Relaxed structures: P63/mmc MoS2(0001) on F-43m ZnTe(110)

12 cells of MoS2(0001) on 4 of ZnTe(110), with [11-20] along [001]; the film is strained by +4.3% and −4.2% in the plane and +0.5% along its normal. The learned potential PET-MAD placed the film on the substrate, for up to three pairs of terminations. DFT then relaxed up to 6 Å on each side of the interface, with the rest of the substrate held and the rest of the film rigid, and the same atoms of each slab alone.

The interface (48 Mo, 96 S, 36 Te and 36 Zn atoms), relaxed in r2SCAN+rVV10:
216
Lattice="0 6.0853 0 -17.2119 0 0 0 0 56" pbc="T T F"
Te -15.064 4.4 6.7
Te -10.761 4.4 6.7
Te -6.458 4.4 6.7
Te -2.155 4.4 6.7
Zn -12.914 5.62 7.428
Zn -8.611 5.62 7.428
Zn -4.308 5.62 7.428
Zn -0.005 5.62 7.428
Zn -15.062 3.059 8.96
Zn -10.759 3.059 8.96
Zn -6.456 3.059 8.96
Zn -2.153 3.059 8.96
Te -12.912 1.528 9.065
Te -8.609 1.528 9.065
Te -4.306 1.528 9.065
Te -0.003 1.528 9.065
Te -15.06 4.547 11.169
Te -10.757 4.547 11.169
Te -6.454 4.547 11.169
Te -2.151 4.547 11.169
Zn -12.908 6.075 11.212
Zn -8.605 6.075 11.212
Zn -4.302 6.075 11.212
Zn 0.001 6.075 11.212
Te -12.909 1.521 13.335
Te -8.606 1.521 13.335
Te -4.303 1.521 13.335
Te 0 1.521 13.335
Zn -15.06 3.043 13.335
Zn -10.758 3.043 13.335
Zn -6.455 3.043 13.335
Zn -2.151 3.043 13.335
Zn -12.909 0 15.486
Zn -8.606 0 15.486
Zn -4.303 0 15.486
Zn 0 0 15.486
Te -15.06 4.564 15.486
Te -10.758 4.564 15.486
Te -6.455 4.564 15.486
Te -2.151 4.564 15.486
Te -12.909 1.521 17.638
Te -8.606 1.521 17.638
Te -4.303 1.521 17.638
Te 0 1.521 17.638
Zn -15.06 3.043 17.638
Zn -10.758 3.043 17.638
Zn -6.455 3.043 17.638
Zn -2.151 3.043 17.638
Te -10.761 4.548 19.801
Te -2.151 4.547 19.805
Te -15.06 4.551 19.802
Te -6.452 4.552 19.791
Zn -12.911 6.08 19.772
Zn -8.609 6.07 19.763
Zn -4.297 6.077 19.769
Zn -0.001 6.077 19.77
Te -12.909 1.538 21.918
Te -8.609 1.523 21.907
Te -4.301 1.525 21.92
Te -0.003 1.551 21.903
Zn -15.059 3.08 22.018
Zn -10.753 3.068 22.008
Zn -6.457 3.054 21.978
Zn -2.159 3.077 22.024
Zn -12.898 5.65 23.578
Zn -8.605 5.638 23.569
Zn -4.311 5.632 23.579
Zn -0.009 5.674 23.565
Te -6.464 4.378 24.229
Te -15.07 4.444 24.254
Te -10.75 4.403 24.262
Te -2.144 4.427 24.27
S -14.727 0.19 27.631
S -8.991 0.191 27.615
S -3.264 0.19 27.619
S -11.867 1.71 27.616
S -6.12 1.712 27.627
S -0.386 1.708 27.613
S -14.725 3.22 27.643
S -8.989 3.233 27.618
S -3.269 3.228 27.627
S -11.88 4.755 27.635
S -0.382 4.752 27.622
S -6.119 4.762 27.655
Mo -16.621 0.188 29.176
Mo -10.886 0.19 29.172
Mo -5.145 0.194 29.194
Mo -13.75 1.706 29.192
Mo -8.015 1.712 29.175
Mo -2.278 1.71 29.172
Mo -16.621 3.228 29.176
Mo -10.886 3.232 29.169
Mo -5.149 3.234 29.19
Mo -13.759 4.749 29.189
Mo -8.016 4.755 29.177
Mo -2.28 4.751 29.169
S -14.736 0.186 30.74
S -8.996 0.191 30.725
S -3.247 0.188 30.73
S -11.853 1.711 30.73
S -6.13 1.714 30.74
S -0.39 1.709 30.726
S -14.735 3.227 30.742
S -8.996 3.233 30.726
S -3.251 3.232 30.73
S -11.859 4.752 30.73
S -6.129 4.756 30.744
S -0.39 4.751 30.725
S -16.564 0.188 33.843
S -10.827 0.188 33.843
S -5.089 0.188 33.843
S -13.695 1.71 33.843
S -7.958 1.71 33.843
S -2.221 1.71 33.843
S -16.564 3.231 33.843
S -10.827 3.231 33.843
S -5.089 3.231 33.843
S -13.695 4.752 33.843
S -7.958 4.752 33.843
S -2.221 4.752 33.843
Mo -14.672 0.187 35.399
Mo -8.934 0.187 35.399
Mo -3.197 0.187 35.399
Mo -11.803 1.708 35.399
Mo -6.066 1.708 35.399
Mo -0.328 1.708 35.399
Mo -14.672 3.229 35.399
Mo -8.934 3.229 35.399
Mo -3.197 3.229 35.399
Mo -11.803 4.751 35.399
Mo -6.066 4.751 35.399
Mo -0.328 4.751 35.399
S -16.565 0.187 36.956
S -10.828 0.187 36.956
S -5.091 0.187 36.956
S -13.697 1.708 36.956
S -7.959 1.708 36.956
S -2.222 1.708 36.956
S -16.565 3.229 36.956
S -10.828 3.229 36.956
S -5.091 3.229 36.956
S -13.697 4.751 36.956
S -7.959 4.751 36.956
S -2.222 4.751 36.956
S -14.67 0.186 40.079
S -8.933 0.186 40.079
S -3.196 0.186 40.079
S -11.802 1.707 40.079
S -6.064 1.707 40.079
S -0.327 1.707 40.079
S -14.67 3.229 40.079
S -8.933 3.229 40.079
S -3.196 3.229 40.079
S -11.802 4.75 40.079
S -6.064 4.75 40.079
S -0.327 4.75 40.079
Mo -16.562 0.187 41.634
Mo -10.825 0.187 41.634
Mo -5.088 0.187 41.634
Mo -13.694 1.708 41.634
Mo -7.956 1.708 41.634
Mo -2.219 1.708 41.634
Mo -16.562 3.229 41.634
Mo -10.825 3.229 41.634
Mo -5.088 3.229 41.634
Mo -13.694 4.751 41.634
Mo -7.956 4.751 41.634
Mo -2.219 4.751 41.634
S -14.669 0.186 43.19
S -8.932 0.186 43.19
S -3.195 0.186 43.19
S -11.801 1.707 43.19
S -6.063 1.707 43.19
S -0.326 1.707 43.19
S -14.669 3.229 43.19
S -8.932 3.229 43.19
S -3.195 3.229 43.19
S -11.801 4.75 43.19
S -6.063 4.75 43.19
S -0.326 4.75 43.19
S -16.552 0.193 46.249
S -10.815 0.193 46.249
S -5.078 0.193 46.249
S -13.684 1.715 46.249
S -7.946 1.715 46.249
S -2.209 1.715 46.249
S -16.552 3.236 46.249
S -10.815 3.236 46.249
S -5.078 3.236 46.249
S -13.684 4.758 46.249
S -7.946 4.758 46.249
S -2.209 4.758 46.249
Mo -14.661 0.191 47.805
Mo -8.924 0.191 47.805
Mo -3.187 0.191 47.805
Mo -11.793 1.712 47.805
Mo -6.055 1.712 47.805
Mo -0.318 1.712 47.805
Mo -14.661 3.234 47.805
Mo -8.924 3.234 47.805
Mo -3.187 3.234 47.805
Mo -11.793 4.755 47.805
Mo -6.055 4.755 47.805
Mo -0.318 4.755 47.805
S -16.555 0.192 49.362
S -10.817 0.192 49.362
S -5.08 0.192 49.362
S -13.686 1.713 49.362
S -7.949 1.713 49.362
S -2.211 1.713 49.362
S -16.555 3.234 49.362
S -10.817 3.234 49.362
S -5.08 3.234 49.362
S -13.686 4.756 49.362
S -7.949 4.756 49.362
S -2.211 4.756 49.362

The strained slab of P63/mmc MoS2(0001) alone (48 Mo and 96 S atoms), relaxed in r2SCAN+rVV10:
144
Lattice="0 6.0853 0 -17.2119 0 0 0 0 35.84" pbc="T T F"
S -14.73 0.187 7.075
S -8.993 0.187 7.075
S -3.255 0.186 7.076
S -11.862 1.709 7.075
S -6.124 1.708 7.075
S -0.386 1.708 7.075
S -14.73 3.231 7.074
S -8.994 3.229 7.075
S -3.255 3.23 7.075
S -11.862 4.751 7.075
S -6.124 4.751 7.075
S -0.387 4.751 7.074
Mo -16.624 0.186 8.631
Mo -10.888 0.187 8.631
Mo -5.15 0.187 8.631
Mo -13.756 1.709 8.631
Mo -8.019 1.708 8.631
Mo -2.281 1.708 8.631
Mo -16.624 3.229 8.631
Mo -10.888 3.23 8.632
Mo -5.15 3.229 8.631
Mo -13.756 4.751 8.631
Mo -8.019 4.751 8.631
Mo -2.28 4.75 8.632
S -14.733 0.188 10.187
S -8.996 0.187 10.187
S -3.259 0.188 10.186
S -11.866 1.709 10.187
S -6.128 1.709 10.186
S -0.39 1.708 10.187
S -14.733 3.231 10.187
S -8.996 3.231 10.186
S -3.258 3.23 10.187
S -11.866 4.753 10.187
S -6.128 4.752 10.186
S -0.389 4.751 10.187
S -16.611 0.191 13.246
S -10.874 0.191 13.246
S -5.136 0.191 13.246
S -13.742 1.713 13.246
S -8.005 1.713 13.246
S -2.268 1.713 13.246
S -16.611 3.234 13.246
S -10.874 3.234 13.246
S -5.136 3.234 13.246
S -13.742 4.755 13.246
S -8.005 4.755 13.246
S -2.268 4.755 13.246
Mo -14.719 0.19 14.802
Mo -8.981 0.19 14.802
Mo -3.244 0.19 14.802
Mo -11.85 1.711 14.802
Mo -6.113 1.711 14.802
Mo -0.375 1.711 14.802
Mo -14.719 3.233 14.802
Mo -8.981 3.233 14.802
Mo -3.244 3.233 14.802
Mo -11.85 4.754 14.802
Mo -6.113 4.754 14.802
Mo -0.375 4.754 14.802
S -16.612 0.19 16.36
S -10.875 0.19 16.36
S -5.138 0.19 16.36
S -13.744 1.711 16.36
S -8.006 1.711 16.36
S -2.269 1.711 16.36
S -16.612 3.232 16.36
S -10.875 3.232 16.36
S -5.138 3.232 16.36
S -13.744 4.754 16.36
S -8.006 4.754 16.36
S -2.269 4.754 16.36
S -14.717 0.189 19.482
S -8.98 0.189 19.482
S -3.243 0.189 19.482
S -11.848 1.71 19.482
S -6.111 1.71 19.482
S -0.374 1.71 19.482
S -14.717 3.232 19.482
S -8.98 3.232 19.482
S -3.243 3.232 19.482
S -11.848 4.753 19.482
S -6.111 4.753 19.482
S -0.374 4.753 19.482
Mo -16.609 0.19 21.038
Mo -10.872 0.19 21.038
Mo -5.135 0.19 21.038
Mo -13.741 1.711 21.038
Mo -8.003 1.711 21.038
Mo -2.266 1.711 21.038
Mo -16.609 3.232 21.038
Mo -10.872 3.232 21.038
Mo -5.135 3.232 21.038
Mo -13.741 4.754 21.038
Mo -8.003 4.754 21.038
Mo -2.266 4.754 21.038
S -14.716 0.189 22.593
S -8.979 0.189 22.593
S -3.242 0.189 22.593
S -11.848 1.71 22.593
S -6.11 1.71 22.593
S -0.373 1.71 22.593
S -14.716 3.232 22.593
S -8.979 3.232 22.593
S -3.242 3.232 22.593
S -11.848 4.753 22.593
S -6.11 4.753 22.593
S -0.373 4.753 22.593
S -16.599 0.197 25.653
S -10.862 0.197 25.653
S -5.125 0.197 25.653
S -13.731 1.718 25.653
S -7.993 1.718 25.653
S -2.256 1.718 25.653
S -16.599 3.239 25.653
S -10.862 3.239 25.653
S -5.125 3.239 25.653
S -13.731 4.761 25.653
S -7.993 4.761 25.653
S -2.256 4.761 25.653
Mo -14.708 0.194 27.209
Mo -8.971 0.194 27.209
Mo -3.234 0.194 27.209
Mo -11.84 1.715 27.209
Mo -6.102 1.715 27.209
Mo -0.365 1.715 27.209
Mo -14.708 3.237 27.209
Mo -8.971 3.237 27.209
Mo -3.234 3.237 27.209
Mo -11.84 4.758 27.209
Mo -6.102 4.758 27.209
Mo -0.365 4.758 27.209
S -16.602 0.195 28.766
S -10.864 0.195 28.766
S -5.127 0.195 28.766
S -13.733 1.716 28.766
S -7.996 1.716 28.766
S -2.258 1.716 28.766
S -16.602 3.237 28.766
S -10.864 3.237 28.766
S -5.127 3.237 28.766
S -13.733 4.759 28.766
S -7.996 4.759 28.766
S -2.258 4.759 28.766
